Relaxed structures from a DFT study of interstitial Na at the coherent twin boundary on (111) in SiC (F-43m)

They can include metastable forms and reference structures, such as a clean host or a free molecule. Learned potentials proposed many of the starting structures, and made any amorphous part.

A guest at one site (C168NaSi168, charge +1), relaxed in r2SCAN:
337
Lattice="9.2414 -5.3355 0 0 10.671 0 0 0 35.2273" pbc="T T T"
Na 1.541 0.889 1.243
C 7.67 -2.649 1.881
C 3.16 -0.046 1.916
C 6.172 0.001 1.88
C 9.235 0.008 1.88
C 4.653 2.686 1.881
C 7.698 2.658 1.88
C 1.541 2.759 1.916
C 3.087 5.344 1.88
C 6.151 5.337 1.88
C 9.162 5.29 1.916
C 1.541 7.967 1.881
C 4.625 7.994 1.88
Si 4.666 -0.915 2.536
Si 7.701 -0.874 2.52
Si 6.175 1.771 2.52
Si 9.229 1.771 2.52
Si 7.656 4.42 2.536
Si 1.541 4.499 2.536
Si 4.622 4.461 2.52
Si 3.094 7.106 2.52
Si 6.148 7.107 2.52
Si 9.145 -3.501 2.599
Si 3.178 1.835 2.599
Si 1.541 9.67 2.599
C 9.229 -3.55 4.444
C 4.632 -0.896 4.418
C 7.703 -0.888 4.406
C 3.093 1.786 4.444
C 6.162 1.776 4.406
C 9.239 1.779 4.406
C 4.619 4.448 4.406
C 7.69 4.44 4.418
C 1.54 4.459 4.418
C 3.083 7.115 4.406
C 6.161 7.112 4.406
C 1.54 9.767 4.444
Si 6.169 -1.783 5.049
Si 7.701 0.889 5.044
Si 6.154 3.553 5.049
Si 1.54 6.233 5.049
Si 4.621 6.225 5.044
Si 3.095 -1.787 5.058
Si 1.54 0.889 5.05
Si 4.635 0.881 5.058
Si 9.228 3.549 5.058
Si 0 3.573 5.058
Si 3.081 3.573 5.058
Si 7.687 6.217 5.058
C 3.085 -1.78 6.931
C 6.165 -1.781 6.927
C 1.54 0.889 6.925
C 4.624 0.887 6.931
C 7.701 0.889 6.923
C 0 3.562 6.931
C 3.08 3.562 6.931
C 6.157 3.555 6.927
C 9.237 3.555 6.931
C 1.54 6.23 6.927
C 4.621 6.225 6.923
C 7.697 6.222 6.931
Si 4.625 -2.669 7.566
Si 7.702 -2.668 7.567
Si 3.082 -0.001 7.565
Si 6.164 -0.002 7.566
Si 1.54 2.67 7.565
Si 4.62 2.667 7.567
Si 7.697 2.666 7.566
Si 0 5.34 7.566
Si 3.08 5.34 7.566
Si 6.157 5.333 7.566
Si 9.239 5.335 7.565
Si 1.54 8.005 7.567
C 4.622 -2.668 9.45
C 7.702 -2.668 9.45
C 0 0 9.448
C 3.08 0 9.448
C 6.162 -0.001 9.45
C 1.54 2.668 9.448
C 4.62 2.667 9.45
C 7.699 2.667 9.45
C 0 5.337 9.45
C 3.08 5.337 9.45
C 6.159 5.335 9.45
C 1.54 8.005 9.45
Si 7.7 -4.447 10.079
Si 3.081 -1.778 10.079
Si 6.162 -1.779 10.08
Si 1.54 0.89 10.079
Si 4.621 0.889 10.079
Si 7.701 0.889 10.081
Si 0 3.558 10.079
Si 3.08 3.558 10.079
Si 6.16 3.557 10.08
Si 9.24 3.557 10.079
Si 1.54 6.226 10.08
Si 4.62 6.225 10.081
C 7.701 -4.446 11.958
C 3.08 -1.778 11.958
C 6.161 -1.778 11.959
C 1.54 0.89 11.958
C 4.62 0.889 11.958
C 7.701 0.89 11.959
C 0 3.558 11.958
C 3.08 3.558 11.958
C 6.16 3.557 11.959
C 1.54 6.225 11.959
C 4.62 6.225 11.959
C -0.001 8.893 11.958
Si 6.161 -3.557 12.589
Si 1.54 -0.889 12.588
Si 4.62 -0.889 12.589
Si 7.701 -0.889 12.589
Si 0 1.779 12.588
Si 3.08 1.779 12.588
Si 6.16 1.779 12.589
Si 1.54 4.447 12.589
Si 4.62 4.446 12.589
Si 7.7 4.446 12.589
Si -0.001 7.114 12.589
Si 3.08 7.114 12.589
C 6.161 -3.557 14.47
C 1.54 -0.889 14.469
C 4.62 -0.889 14.47
C 7.701 -0.889 14.47
C -0.001 1.779 14.469
C 3.08 1.779 14.469
C 6.16 1.779 14.47
C 1.54 4.447 14.47
C 4.62 4.446 14.47
C 7.701 4.446 14.47
C -0.001 7.114 14.47
C 3.08 7.114 14.47
Si 4.62 -2.668 15.098
Si 7.701 -2.668 15.098
Si -0.001 0 15.098
Si 3.08 0 15.098
Si 6.16 0 15.098
Si 1.54 2.668 15.098
Si 4.62 2.668 15.098
Si 7.701 2.668 15.098
Si -0.001 5.336 15.098
Si 3.08 5.336 15.098
Si 6.16 5.336 15.098
Si 1.54 8.004 15.098
C 4.62 -2.668 16.981
C 7.701 -2.668 16.981
C -0.001 0 16.981
C 3.08 0 16.981
C 6.16 0 16.981
C 1.54 2.668 16.981
C 4.62 2.668 16.981
C 7.701 2.668 16.981
C -0.001 5.336 16.981
C 3.08 5.336 16.981
C 6.16 5.336 16.981
C 1.54 8.004 16.981
Si 7.701 -4.446 17.607
Si 3.08 -1.778 17.607
Si 6.16 -1.778 17.607
Si 1.54 0.889 17.607
Si 4.62 0.889 17.607
Si 7.701 0.889 17.607
Si -0.001 3.557 17.607
Si 3.08 3.557 17.607
Si 6.16 3.557 17.607
Si 1.54 6.225 17.607
Si 4.62 6.225 17.607
Si -0.001 8.893 17.607
C 7.701 -4.446 19.492
C 3.08 -1.778 19.492
C 6.16 -1.778 19.492
C 1.54 0.889 19.492
C 4.62 0.889 19.492
C 7.701 0.889 19.492
C 0 3.557 19.492
C 3.08 3.557 19.492
C 6.16 3.557 19.492
C 1.54 6.225 19.492
C 4.62 6.225 19.492
C 0 8.893 19.492
Si 6.16 -3.557 20.116
Si 1.54 -0.889 20.116
Si 4.62 -0.889 20.116
Si 7.701 -0.889 20.116
Si 0 1.779 20.116
Si 3.08 1.779 20.116
Si 6.16 1.779 20.116
Si 1.54 4.446 20.116
Si 4.62 4.446 20.116
Si 7.701 4.446 20.116
Si 0 7.114 20.116
Si 3.08 7.114 20.116
C 6.161 -3.557 22.003
C 1.54 -0.889 22.003
C 4.62 -0.889 22.003
C 7.701 -0.889 22.003
C 0 1.779 22.003
C 3.08 1.779 22.003
C 6.161 1.779 22.003
C 1.54 4.446 22.003
C 4.62 4.446 22.003
C 7.701 4.446 22.003
C 0 7.114 22.003
C 3.08 7.114 22.003
Si 4.62 -2.668 22.625
Si 7.701 -2.668 22.625
Si 0 0 22.625
Si 3.08 0 22.625
Si 6.161 0 22.625
Si 1.54 2.668 22.625
Si 4.621 2.668 22.625
Si 7.701 2.668 22.625
Si 0 5.336 22.625
Si 3.08 5.336 22.625
Si 6.161 5.336 22.625
Si 1.54 8.003 22.625
C 4.62 -2.668 24.513
C 7.701 -2.668 24.513
C 0 0 24.513
C 3.08 0 24.513
C 6.161 0 24.513
C 1.54 2.668 24.513
C 4.621 2.668 24.513
C 7.701 2.668 24.513
C 0 5.335 24.513
C 3.081 5.335 24.513
C 6.161 5.336 24.513
C 1.54 8.003 24.513
Si 7.701 -4.446 25.139
Si 3.08 -1.779 25.139
Si 6.16 -1.778 25.139
Si 1.54 0.889 25.139
Si 4.621 0.889 25.139
Si 7.701 0.889 25.139
Si 0 3.557 25.139
Si 3.081 3.557 25.139
Si 6.161 3.557 25.139
Si 1.54 6.224 25.139
Si 4.621 6.225 25.139
Si 0 8.892 25.139
C 7.701 -4.446 27.034
C 3.08 -1.779 27.034
C 6.16 -1.778 27.034
C 1.54 0.889 27.034
C 4.621 0.89 27.034
C 7.701 0.889 27.035
C 0 3.557 27.034
C 3.081 3.557 27.034
C 6.162 3.558 27.034
C 1.54 6.223 27.034
C 4.621 6.225 27.035
C 0.001 8.892 27.034
Si 7.7 -2.667 27.65
Si 4.623 2.669 27.65
Si 1.54 8.001 27.65
Si 4.62 -2.667 27.651
Si 0 0 27.651
Si 3.081 0 27.651
Si 6.16 0.001 27.651
Si 1.54 2.668 27.651
Si 7.702 2.668 27.651
Si 0 5.335 27.651
Si 3.081 5.335 27.651
Si 6.162 5.336 27.651
C 4.619 -2.667 29.544
C 7.697 -2.665 29.54
C 0 0 29.543
C 3.081 0 29.543
C 6.16 0.002 29.544
C 1.541 2.668 29.543
C 4.625 2.67 29.54
C 7.704 2.668 29.544
C -0.001 5.333 29.544
C 3.082 5.333 29.544
C 6.163 5.337 29.544
C 1.541 7.999 29.54
Si 6.158 -3.555 30.162
Si 9.237 -3.554 30.155
Si 4.621 -0.889 30.163
Si 7.698 -0.888 30.162
Si 3.086 1.781 30.155
Si 6.164 1.781 30.162
Si 1.541 4.446 30.163
Si 4.625 4.448 30.162
Si 7.702 4.446 30.163
Si 0.001 7.11 30.162
Si 3.08 7.11 30.162
Si 1.541 9.776 30.155
C 9.233 -3.552 32.046
C 3.09 1.784 32.046
C 1.541 9.771 32.046
C 6.155 -3.553 32.056
C 4.621 -0.889 32.06
C 7.695 -0.886 32.056
C 6.167 1.783 32.056
C 1.541 4.446 32.06
C 4.628 4.449 32.056
C 7.702 4.446 32.06
C 0.001 7.107 32.056
C 3.08 7.107 32.056
Si 1.541 0.889 32.626
Si 6.16 -1.778 32.684
Si 9.233 -1.772 32.665
Si 4.632 0.894 32.665
Si 7.702 0.889 32.682
Si 9.24 3.545 32.665
Si 3.09 3.564 32.665
Si 6.163 3.558 32.684
Si 1.541 6.223 32.684
Si 4.621 6.225 32.682
Si 7.691 6.229 32.665
Si 3.082 8.881 32.665
C 1.541 0.889 34.482
C 6.163 -1.78 34.583
C 9.219 -1.751 34.563
C 4.657 0.895 34.563
C 7.702 0.889 34.58
C 9.229 3.523 34.563
C 3.104 3.585 34.563
C 6.16 3.556 34.583
C 1.541 6.227 34.583
C 4.621 6.225 34.58
C 7.666 6.231 34.563
C 3.094 8.859 34.563
Si 3.181 -0.058 35.128
Si 1.541 2.784 35.128
Si 9.141 5.277 35.128
Si 7.697 -2.665 35.212
Si 6.181 -0.005 35.215
Si 9.237 0.019 35.215
Si 4.625 2.67 35.212
Si 7.688 2.654 35.215
Si 6.142 5.331 35.215
Si 3.086 5.355 35.215
Si 1.541 7.998 35.212
Si 4.635 7.989 35.215

A guest at one site (C168NaSi168, charge +1), relaxed in r2SCAN:
337
Lattice="9.2414 -5.3355 0 0 10.671 0 0 0 35.2273" pbc="T T T"
Si 4.621 -2.668 0.003
Si 7.702 -2.668 0.004
Si 0 0 0.004
Si 3.081 0 0.004
Si 6.162 0 0.003
Si 1.54 2.668 0.004
Si 4.621 2.667 0.004
Si 7.701 2.667 0.003
Si 0 5.336 0.003
Si 3.081 5.336 0.003
Si 6.161 5.335 0.003
Si 1.54 8.004 0.004
C 4.621 -2.668 1.885
C 7.702 -2.668 1.886
C 0 0 1.885
C 3.081 0 1.885
C 6.161 0 1.885
C 1.54 2.668 1.885
C 4.621 2.668 1.886
C 7.701 2.668 1.885
C 0 5.336 1.885
C 3.081 5.336 1.885
C 6.161 5.335 1.885
C 1.54 8.004 1.886
Si 6.161 -3.557 2.513
Si 1.54 -0.889 2.514
Si 4.621 -0.889 2.513
Si 7.702 -0.889 2.513
Si 0 1.778 2.514
Si 3.081 1.778 2.514
Si 6.161 1.778 2.513
Si 1.54 4.446 2.513
Si 4.621 4.446 2.513
Si 7.701 4.446 2.513
Si 0 7.114 2.513
Si 3.081 7.114 2.513
C 6.161 -3.557 4.397
C 1.54 -0.889 4.397
C 4.621 -0.889 4.397
C 7.701 -0.889 4.397
C 0 1.778 4.397
C 3.081 1.778 4.397
C 6.161 1.778 4.397
C 1.54 4.446 4.397
C 4.621 4.446 4.397
C 7.701 4.446 4.397
C 0 7.114 4.397
C 3.081 7.114 4.397
Si 7.701 -4.446 5.023
Si 3.081 -1.778 5.023
Si 6.161 -1.779 5.023
Si 1.54 0.889 5.023
Si 4.621 0.889 5.023
Si 7.701 0.889 5.023
Si 0 3.557 5.023
Si 3.081 3.557 5.023
Si 6.161 3.557 5.023
Si 1.54 6.225 5.023
Si 4.621 6.225 5.023
Si 0 8.893 5.023
C 7.701 -4.446 6.908
C 3.08 -1.778 6.908
C 6.161 -1.778 6.908
C 1.54 0.889 6.908
C 4.621 0.889 6.908
C 7.701 0.889 6.908
C 0 3.557 6.908
C 3.08 3.557 6.908
C 6.161 3.557 6.908
C 1.54 6.225 6.908
C 4.621 6.225 6.908
C 0 8.893 6.908
Si 4.621 -2.668 7.537
Si 7.701 -2.668 7.537
Si 0 0 7.537
Si 3.081 0 7.537
Si 6.161 0 7.537
Si 1.54 2.668 7.537
Si 4.621 2.668 7.537
Si 7.701 2.668 7.537
Si 0 5.336 7.537
Si 3.08 5.336 7.537
Si 6.161 5.336 7.537
Si 1.54 8.003 7.537
C 4.621 -2.668 9.429
C 7.701 -2.668 9.429
C 0 0 9.429
C 3.08 0 9.429
C 6.161 0 9.429
C 1.54 2.668 9.429
C 4.62 2.668 9.429
C 7.701 2.668 9.429
C 0 5.336 9.429
C 3.08 5.336 9.429
C 6.161 5.336 9.429
C 1.54 8.003 9.429
Si 7.701 -4.446 10.05
Si 3.08 -1.778 10.05
Si 6.161 -1.778 10.05
Si 1.54 0.889 10.049
Si 4.62 0.889 10.05
Si 7.701 0.889 10.05
Si 0 3.557 10.05
Si 3.08 3.557 10.05
Si 6.161 3.557 10.05
Si 1.54 6.225 10.05
Si 4.62 6.225 10.05
Si 0 8.893 10.05
C 7.701 -4.446 11.938
C 3.08 -1.778 11.938
C 6.161 -1.779 11.939
C 1.54 0.889 11.937
C 4.62 0.889 11.938
C 7.701 0.889 11.939
C 0 3.557 11.938
C 3.08 3.557 11.938
C 6.16 3.557 11.939
C 1.54 6.225 11.939
C 4.62 6.225 11.939
C 0 8.893 11.938
Si 6.161 -3.557 12.56
Si 1.54 -0.889 12.559
Si 4.62 -0.889 12.56
Si 7.701 -0.889 12.56
Si 0 1.778 12.559
Si 3.08 1.778 12.559
Si 6.16 1.778 12.56
Si 1.54 4.447 12.56
Si 4.62 4.446 12.56
Si 7.701 4.446 12.56
Si 0 7.114 12.56
Si 3.08 7.114 12.56
C 1.54 -0.888 14.449
C 0 1.778 14.449
C 3.079 1.778 14.449
C 6.161 -3.557 14.451
C 4.621 -0.889 14.451
C 7.701 -0.889 14.451
C 6.16 1.778 14.451
C 1.54 4.447 14.451
C 4.62 4.446 14.451
C 7.7 4.446 14.451
C -0.001 7.115 14.451
C 3.08 7.115 14.451
Si 4.621 -2.668 15.07
Si 7.702 -2.669 15.068
Si 0 0 15.069
Si 3.08 0 15.069
Si 6.161 0 15.07
Si 1.54 2.668 15.069
Si 4.619 2.667 15.068
Si 7.7 2.667 15.07
Si 0 5.336 15.07
Si 3.08 5.336 15.07
Si 6.16 5.335 15.07
Si 1.54 8.005 15.068
C 4.623 -2.669 16.964
C 7.705 -2.67 16.96
C 0 0 16.963
C 3.08 0 16.963
C 6.162 -0.002 16.964
C 1.54 2.668 16.963
C 4.616 2.665 16.96
C 7.698 2.667 16.964
C 0 5.338 16.964
C 3.079 5.338 16.964
C 6.159 5.334 16.964
C 1.54 8.008 16.96
Si 3.082 -1.778 17.579
Si 6.168 -1.783 17.577
Si 1.54 0.889 17.583
Si 4.621 0.887 17.579
Si 7.701 0.889 17.584
Si 0.001 3.559 17.579
Si 3.079 3.559 17.579
Si 6.153 3.553 17.577
Si 9.239 3.557 17.579
Si 1.54 6.233 17.577
Si 4.62 6.225 17.584
Si 7.7 6.223 17.579
C 3.087 -1.778 19.475
C 6.177 -1.788 19.469
C 1.54 0.889 19.479
C 4.623 0.883 19.475
C 7.701 0.889 19.481
C 6.144 3.547 19.469
C 0.004 3.563 19.475
C 3.076 3.563 19.475
C 9.234 3.558 19.475
C 1.54 6.244 19.469
C 4.62 6.225 19.481
C 7.698 6.218 19.475
Si 9.237 -3.555 20.089
Si 4.644 -0.903 20.065
Si 7.708 -0.888 20.102
Si 3.085 1.781 20.089
Si 6.158 1.772 20.102
Si 9.237 1.784 20.102
Si 4.613 4.447 20.102
Si 7.678 4.433 20.065
Si 1.54 4.473 20.065
Si 3.085 7.119 20.102
Si 6.163 7.107 20.102
Si 1.54 9.777 20.089
C 9.22 -3.545 21.979
C 4.718 -0.946 21.96
C 7.72 -0.889 21.999
C 3.102 1.791 21.979
C 6.152 1.762 21.999
C 9.231 1.794 21.999
C 4.602 4.447 21.999
C 7.603 4.39 21.96
C 1.54 4.559 21.96
C 3.09 7.13 21.999
C 6.169 7.097 21.999
C 1.54 9.757 21.979
Si 7.696 -2.665 22.634
Si 3.259 -0.103 22.555
Si 6.2 -0.004 22.635
Si 9.225 0.036 22.635
Si 7.678 2.636 22.635
Si 4.626 2.671 22.634
Si 1.54 2.874 22.555
Si 9.062 5.232 22.555
Si 6.122 5.332 22.635
Si 3.097 5.371 22.635
Si 1.54 7.997 22.634
Si 4.643 7.971 22.635
Na 1.54 0.889 23.276
C 4.628 -2.672 24.521
C 7.704 -2.67 24.525
C 3.108 -0.016 24.544
C 6.168 -0.004 24.521
C 1.54 2.699 24.544
C 4.617 2.666 24.525
C 7.694 2.663 24.521
C 0 5.344 24.521
C 3.08 5.344 24.521
C 6.154 5.331 24.521
C 9.214 5.319 24.544
C 1.54 8.007 24.525
Si 6.166 -1.781 25.164
Si 9.236 -1.765 25.172
Si 4.635 0.887 25.172
Si 7.701 0.889 25.165
Si 9.232 3.545 25.172
Si 3.086 3.57 25.172
Si 6.156 3.554 25.164
Si 1.54 6.23 25.164
Si 4.621 6.225 25.165
Si 7.687 6.222 25.172
Si 3.089 8.881 25.172
Si 1.54 0.889 25.388
C 7.7 -4.446 27.063
C 6.161 -1.779 27.054
C 9.24 -1.777 27.063
C 4.622 0.889 27.063
C 7.701 0.889 27.054
C 3.081 3.558 27.063
C 6.161 3.557 27.054
C 1.54 6.225 27.054
C 4.621 6.225 27.054
C -0.001 8.891 27.063
C 3.081 8.891 27.063
C 1.54 0.889 27.176
Si 4.624 -2.67 27.692
Si 7.699 -2.667 27.695
Si 3.106 -0.015 27.728
Si 6.165 -0.002 27.692
Si 1.54 2.698 27.728
Si 4.623 2.669 27.695
Si 7.698 2.665 27.692
Si 0 5.339 27.692
Si 3.081 5.339 27.692
Si 6.157 5.334 27.692
Si 9.216 5.32 27.728
Si 1.54 8 27.695
C 4.623 -2.669 29.572
C 7.701 -2.668 29.574
C 3.088 -0.004 29.593
C 6.163 -0.002 29.572
C 1.54 2.676 29.593
C 4.621 2.668 29.574
C 7.699 2.667 29.572
C 0.001 5.337 29.572
C 3.08 5.337 29.572
C 6.159 5.334 29.572
C 9.234 5.331 29.593
C 1.54 8.003 29.574
Si 9.238 -3.555 30.216
Si 4.628 -0.894 30.216
Si 7.703 -0.889 30.207
Si 3.084 1.78 30.216
Si 6.161 1.777 30.207
Si 4.619 4.447 30.207
Si 7.694 4.442 30.216
Si 1.54 4.454 30.216
Si -0.001 7.115 30.207
Si 3.082 7.115 30.207
Si 6.161 7.112 30.207
Si 1.54 9.778 30.216
C 6.162 -3.558 32.087
C 1.54 -0.89 32.092
C 4.624 -0.891 32.092
C 7.702 -0.889 32.087
C 0 1.779 32.092
C 3.081 1.779 32.092
C 6.161 1.778 32.087
C 1.54 4.45 32.092
C 4.62 4.446 32.087
C 7.698 4.444 32.092
C 0 7.115 32.087
C 3.081 7.115 32.087
Si 3.082 -1.779 32.722
Si 6.163 -1.78 32.721
Si 1.54 0.889 32.722
Si 4.622 0.888 32.722
Si 7.701 0.889 32.719
Si 0 3.558 32.722
Si 3.081 3.558 32.722
Si 6.159 3.556 32.721
Si 9.24 3.556 32.722
Si 1.54 6.227 32.721
Si 4.621 6.225 32.719
Si 7.7 6.224 32.722
C 7.701 -4.447 34.601
C 3.081 -1.779 34.601
C 6.162 -1.779 34.601
C 1.54 0.889 34.602
C 4.621 0.889 34.601
C 7.701 0.889 34.6
C 0 3.557 34.601
C 3.081 3.557 34.601
C 6.16 3.556 34.601
C 1.54 6.226 34.601
C 4.621 6.225 34.6
C 0 8.892 34.601

A guest at one site (C168NaSi168, charge +1), relaxed in r2SCAN:
337
Lattice="9.2414 -5.3355 0 0 10.671 0 0 0 35.2273" pbc="T T T"
C 4.621 -2.668 1.871
C 7.702 -2.668 1.872
C 0 0 1.873
C 3.081 0 1.872
C 6.161 0 1.871
C 1.54 2.668 1.872
C 4.621 2.667 1.871
C 7.701 2.668 1.872
C 0 5.336 1.871
C 3.081 5.335 1.871
C 6.161 5.335 1.872
C 1.541 8.003 1.872
Si 6.162 -3.557 2.493
Si 1.541 -0.889 2.494
Si 4.621 -0.89 2.492
Si 7.702 -0.889 2.492
Si 0 1.778 2.494
Si 3.081 1.778 2.493
Si 6.161 1.778 2.492
Si 1.54 4.446 2.492
Si 4.621 4.446 2.492
Si 7.701 4.446 2.494
Si 0 7.114 2.493
Si 3.081 7.114 2.492
C 6.162 -3.557 4.384
C 1.541 -0.89 4.386
C 4.621 -0.89 4.383
C 7.702 -0.889 4.383
C 0 1.779 4.386
C 3.08 1.778 4.384
C 6.161 1.778 4.383
C 1.54 4.447 4.383
C 4.621 4.446 4.383
C 7.701 4.446 4.386
C 0 7.114 4.384
C 3.081 7.114 4.383
Si 7.701 -4.446 5.004
Si 3.082 -1.779 5.002
Si 6.162 -1.778 5.001
Si 1.541 0.889 5.004
Si 4.621 0.888 5.001
Si 7.701 0.89 5.001
Si 0 3.558 5.002
Si 3.08 3.557 5.001
Si 6.16 3.556 5.002
Si 1.542 6.225 5.001
Si 4.621 6.224 5.001
Si 0 8.892 5.004
C 7.701 -4.446 6.898
C 3.084 -1.781 6.895
C 6.163 -1.778 6.893
C 1.541 0.889 6.898
C 4.621 0.887 6.893
C 7.699 0.89 6.893
C 0 3.561 6.895
C 3.079 3.558 6.893
C 6.158 3.555 6.895
C 1.543 6.226 6.893
C 4.621 6.222 6.893
C 0 8.892 6.898
Si 4.628 -2.672 7.513
Si 7.702 -2.666 7.516
Si 0 0 7.522
Si 3.082 -0.002 7.516
Si 6.161 0 7.52
Si 1.54 2.67 7.516
Si 4.614 2.664 7.513
Si 7.699 2.667 7.516
Si 0 5.343 7.513
Si 3.081 5.335 7.52
Si 6.16 5.334 7.516
Si 1.543 8.003 7.516
C 4.638 -2.678 9.41
C 7.706 -2.662 9.417
C 0 0 9.422
C 3.084 -0.007 9.417
C 6.161 0 9.421
C 1.536 2.674 9.417
C 4.604 2.658 9.41
C 7.694 2.668 9.417
C 3.081 5.335 9.421
C 6.158 5.329 9.417
C 0 5.355 9.41
C 1.548 8.004 9.417
Si 7.697 -4.444 10.029
Si 3.104 -1.792 10.004
Si 6.168 -1.777 10.041
Si 1.545 0.892 10.029
Si 4.619 0.883 10.041
Si 7.697 0.894 10.041
Si 6.138 3.543 10.004
Si 0 3.584 10.004
Si 3.074 3.558 10.041
Si 1.545 6.23 10.041
Si 4.623 6.218 10.041
Si 0 8.887 10.029
C 7.68 -4.434 11.918
C 3.178 -1.835 11.898
C 6.18 -1.777 11.937
C 1.562 0.902 11.918
C 4.613 0.873 11.937
C 7.691 0.904 11.937
C 6.064 3.501 11.898
C 3.062 3.558 11.937
C 0 3.669 11.898
C 1.551 6.24 11.937
C 4.629 6.208 11.937
C 0 8.867 11.918
Si 1.72 -0.993 12.495
Si 0 1.985 12.495
Si 7.522 4.343 12.495
Si 6.155 -3.554 12.572
Si 4.66 -0.893 12.575
Si 7.685 -0.854 12.575
Si 6.139 1.746 12.575
Si 3.087 1.782 12.572
Si 4.582 4.443 12.575
Si 1.557 4.481 12.575
Si 0 7.107 12.572
Si 3.103 7.082 12.575
Na 0 0 13.213
C 6.163 -3.558 14.463
C 1.568 -0.905 14.486
C 4.627 -0.893 14.461
C 7.701 -0.882 14.461
C 0 1.81 14.486
C 3.079 1.777 14.463
C 6.155 1.774 14.461
C 4.615 4.443 14.461
C 7.674 4.43 14.486
C 1.541 4.453 14.461
C 0 7.116 14.463
C 3.087 7.11 14.461
Si 4.624 -2.67 15.1
Si 7.693 -2.656 15.108
Si 3.095 0.001 15.108
Si 6.161 0 15.101
Si 1.549 2.68 15.108
Si 4.618 2.666 15.1
Si 7.695 2.655 15.108
Si 0 5.339 15.1
Si 3.081 5.335 15.101
Si 6.147 5.336 15.108
Si 1.547 7.99 15.108
Si 0 0 15.323
C 4.619 -2.667 16.984
C 7.698 -2.668 16.993
C 3.083 0.003 16.993
C 6.161 0 16.984
C 1.544 2.668 16.993
C 4.623 2.669 16.984
C 7.703 2.664 16.993
C 0 5.333 16.984
C 3.081 5.335 16.984
C 6.159 5.338 16.993
C 1.539 8 16.993
C 0 0 17.108
Si 3.081 -1.779 17.624
Si 6.157 -1.777 17.624
Si 4.625 0.892 17.624
Si 7.702 0.884 17.624
Si 0 3.557 17.624
Si 3.085 3.559 17.624
Si 6.161 3.557 17.624
Si 1.54 6.219 17.624
Si 4.617 6.228 17.624
Si 7.675 -4.431 17.659
Si 1.567 0.904 17.659
Si 0 8.862 17.659
C 7.694 -4.442 19.525
C 3.08 -1.778 19.505
C 6.159 -1.778 19.505
C 1.548 0.893 19.525
C 4.623 0.891 19.505
C 7.702 0.886 19.505
C 0 3.556 19.505
C 3.083 3.558 19.505
C 6.162 3.557 19.505
C 1.54 6.222 19.505
C 4.619 6.226 19.505
C 0 8.884 19.525
Si 6.154 -3.553 20.148
Si 1.544 -0.891 20.147
Si 4.62 -0.888 20.139
Si 7.7 -0.891 20.139
Si 0 1.782 20.147
Si 3.088 1.783 20.148
Si 6.163 1.778 20.139
Si 1.542 4.445 20.139
Si 4.622 4.448 20.139
Si 7.698 4.444 20.147
Si 0 7.105 20.148
Si 3.079 7.114 20.139
C 6.158 -3.555 22.024
C 1.541 -0.89 22.024
C 4.62 -0.889 22.019
C 7.701 -0.89 22.019
C 0 1.779 22.024
C 3.084 1.78 22.024
C 6.162 1.778 22.019
C 1.541 4.445 22.019
C 4.622 4.447 22.019
C 7.701 4.446 22.024
C 0 7.11 22.024
C 3.08 7.114 22.019
Si 4.619 -2.667 22.653
Si 7.7 -2.667 22.653
Si 0 0 22.654
Si 3.082 0.001 22.653
Si 6.161 0 22.65
Si 1.542 2.668 22.653
Si 4.623 2.669 22.653
Si 7.702 2.666 22.653
Si 0 5.333 22.653
Si 3.081 5.335 22.65
Si 6.16 5.336 22.653
Si 1.54 8.002 22.653
C 4.62 -2.667 24.532
C 7.701 -2.668 24.532
C 0 0 24.533
C 3.081 0 24.532
C 6.161 0 24.531
C 1.541 2.668 24.532
C 4.622 2.668 24.532
C 7.702 2.667 24.532
C 0 5.334 24.532
C 3.081 5.335 24.531
C 6.161 5.336 24.532
C 1.541 8.003 24.532
Si 7.701 -4.446 25.167
Si 3.08 -1.779 25.167
Si 6.161 -1.779 25.166
Si 1.541 0.889 25.167
Si 4.622 0.889 25.166
Si 7.702 0.888 25.166
Si 0 3.556 25.167
Si 3.081 3.557 25.166
Si 6.162 3.557 25.167
Si 1.541 6.224 25.166
Si 4.621 6.225 25.166
Si 0 8.892 25.167
C 7.701 -4.446 27.054
C 3.081 -1.779 27.054
C 6.161 -1.779 27.054
C 1.541 0.889 27.054
C 4.621 0.889 27.054
C 7.702 0.889 27.054
C 0 3.556 27.054
C 3.081 3.557 27.054
C 6.162 3.557 27.054
C 1.541 6.224 27.054
C 4.621 6.225 27.054
C 0 8.892 27.054
Si 4.621 -2.668 27.68
Si 7.701 -2.668 27.68
Si 0 0 27.68
Si 3.081 0 27.68
Si 6.161 0 27.68
Si 1.541 2.668 27.68
Si 4.621 2.668 27.68
Si 7.702 2.667 27.68
Si 0 5.335 27.68
Si 3.081 5.335 27.68
Si 6.161 5.335 27.68
Si 1.541 8.003 27.68
C 4.621 -2.668 29.563
C 7.701 -2.668 29.563
C 0 0 29.563
C 3.081 0 29.563
C 6.161 0 29.563
C 1.541 2.668 29.563
C 4.621 2.667 29.563
C 7.702 2.667 29.563
C 0 5.335 29.563
C 3.081 5.335 29.563
C 6.161 5.335 29.563
C 1.541 8.003 29.563
Si 6.161 -3.557 30.19
Si 1.541 -0.89 30.19
Si 4.621 -0.89 30.19
Si 7.702 -0.889 30.19
Si 0 1.778 30.19
Si 3.081 1.778 30.19
Si 6.161 1.778 30.19
Si 1.541 4.446 30.19
Si 4.621 4.446 30.19
Si 7.702 4.446 30.19
Si 0 7.114 30.19
Si 3.081 7.114 30.19
C 6.161 -3.557 32.075
C 1.541 -0.889 32.075
C 4.621 -0.89 32.075
C 7.702 -0.889 32.075
C 0 1.778 32.075
C 3.081 1.778 32.075
C 6.161 1.778 32.075
C 1.541 4.446 32.075
C 4.621 4.446 32.075
C 7.702 4.446 32.075
C 0 7.114 32.075
C 3.081 7.114 32.075
Si 7.702 -4.447 32.7
Si 3.081 -1.779 32.7
Si 6.161 -1.779 32.7
Si 1.541 0.889 32.7
Si 4.621 0.889 32.7
Si 7.702 0.889 32.7
Si 0 3.557 32.7
Si 3.081 3.557 32.7
Si 6.161 3.557 32.7
Si 1.541 6.225 32.7
Si 4.621 6.224 32.7
Si 0 8.892 32.7
C 7.702 -4.447 34.587
C 3.081 -1.779 34.587
C 6.161 -1.779 34.587
C 1.54 0.889 34.587
C 4.621 0.889 34.587
C 7.701 0.889 34.587
C 0 3.557 34.587
C 3.081 3.557 34.587
C 6.161 3.557 34.587
C 1.541 6.225 34.587
C 4.621 6.224 34.587
C 0 8.892 34.587
Si 4.621 -2.668 35.21
Si 7.702 -2.668 35.21
Si 0 0 35.21
Si 3.081 0 35.21
Si 6.161 0 35.209
Si 1.54 2.668 35.21
Si 4.621 2.667 35.21
Si 7.702 2.668 35.21
Si 0 5.336 35.21
Si 3.081 5.335 35.209
Si 6.161 5.335 35.21
Si 1.541 8.003 35.21
